Relaxed point defects in Ca2Ge (Fm-3m)

Each is one defect in a periodic cell, named by the atoms that it adds and removes. Nearby atoms may have rearranged, and its site needn't be the most stable one. Unless it was free, the lattice is the bulk crystal's, which may come from another functional.

One interstitial H atom (Ca32Ge16H, net moment 0.2 μB), relaxed in r2SCAN with the lattice free:
49
Lattice="-7.1773 7.1771 7.1554 -7.1774 -7.1773 7.1555 7.1772 -7.1772 7.1554" pbc="T T T"
Ca -1.805 -1.793 5.326
Ca 1.742 -1.847 5.347
Ca -1.805 1.796 5.326
Ge -3.586 -3.593 7.131
Ca 1.803 -5.38 8.907
Ca 5.379 -5.38 8.907
Ca -5.413 -5.349 8.894
Ca -1.76 -5.349 8.893
Ca -5.381 -1.786 8.906
Ca -1.791 -1.786 8.907
Ca -5.382 1.79 8.907
Ca -1.791 1.79 8.906
Ca -5.412 5.353 8.893
H -3.586 -7.176 9.113
Ge 3.591 -7.176 10.693
Ge -7.18 -3.582 10.693
Ge 0.007 -3.582 10.693
Ge -3.586 0.002 10.694
Ge -7.18 3.585 10.693
Ge -3.586 -7.176 10.774
Ca -1.738 -9.024 12.503
Ca 1.809 -8.97 12.481
Ca 1.809 -5.381 12.482
Ca -5.435 -5.327 12.503
Ca -1.738 -5.327 12.503
Ca -8.974 -1.788 12.485
Ca -5.381 -1.78 12.482
Ca -1.792 -1.78 12.482
Ca -8.974 1.791 12.485
Ca -5.381 1.783 12.482
Ca -1.791 1.783 12.481
Ge -3.586 -10.761 14.26
Ge -7.172 -7.176 14.259
Ge -0.001 -7.176 14.259
Ge -10.764 -3.581 14.286
Ge -3.586 -3.59 14.259
Ge -7.181 0.001 14.286
Ca -8.937 -1.825 16.049
Ca -5.373 -8.962 16.06
Ca -1.799 -8.963 16.061
Ca -5.373 -5.389 16.061
Ca -1.8 -5.389 16.061
Ca -5.374 -1.794 16.062
Ca -1.798 -1.794 16.062
Ge -7.17 -3.592 17.848
Ge -3.586 -7.176 17.852
Ca -5.376 -8.965 19.64
Ca -5.376 -5.386 19.64
Ge -7.168 -7.176 21.442
